K2PbCuI6 (Fm-3m)

K2PbCuI6 was modelled from Cs2PbCuBr6 (Fm-3m; itself a randomly generated crystal) by replacing Cs by K, then replacing Br by I.

Method
Structure relaxed by r2SCAN in the program VASP. Relaxed separately: PBEsol (GPAW) and the machine-learned potential SevenNet-0.

Computing times, on virtual CPUs of a shared server
Method | k-points | One run
r2SCAN (VASP) | 5×5×5 | not given
r2SCAN (GPAW) | 5×5×5 | 17 min on 8 CPUs
PBEsol (GPAW) | 5×5×5 | 2.7 min on 2 CPUs
SevenNet-0 | n/a | under 1 s on 1 CPU
One run is the wall time to compute the 10-atom cell from scratch, at fixed geometry with those k-points, plus any analysis of its bands, orbitals and charges, which differs between methods.

A machine-learned potential finds that this structure, once disturbed, distorts and gains at least 39 meV per atom. The density of states is a broadened average over interpolated bands, and can be 20% or more from the value at the Fermi level itself. The orbitals' densities at the program's own Fermi level add up to more than the r2SCAN density of states. Two such values in three are over 10% too low, and some by half. The formation energy's elemental references include the I2 molecule.

Structure
The crystal is cubic (Fm-3m). Its primitive cell in POSCAR format:
K2PbCuI6
1.0
0 5.8915 5.8915
5.8915 0 5.8915
5.8915 5.8915 0
Cu I K Pb
1 6 2 1
Direct
0 0 0
0.7632 0.2368 0.2368
0.7632 0.7632 0.2368
0.2368 0.7632 0.2368
0.2368 0.2368 0.7632
0.7632 0.2368 0.7632
0.2368 0.7632 0.7632
0.25 0.25 0.25
0.75 0.75 0.75
0.5 0.5 0.5

Properties
Method | Formation energy (eV/atom) | Volume per atom (Å³) | Density of states at E_F (states/eV per atom)
r2SCAN | −1.001 | 40.90 | 0.29
PBEsol | −0.918 | 39.19 | 0.29
SevenNet-0 | −0.894 | 42.77 | n/a

It has no band gap in r2SCAN, and the states at the Fermi level are mainly I p and Cu d. Local-orbital revPBE in the program SIESTA disagrees on the density of states at E_F, giving 0.48 states/eV per atom.

Stability
At 0 K, SevenNet-0 finds it unstable, with imaginary vibration at the zone centre (down to 29i cm⁻¹).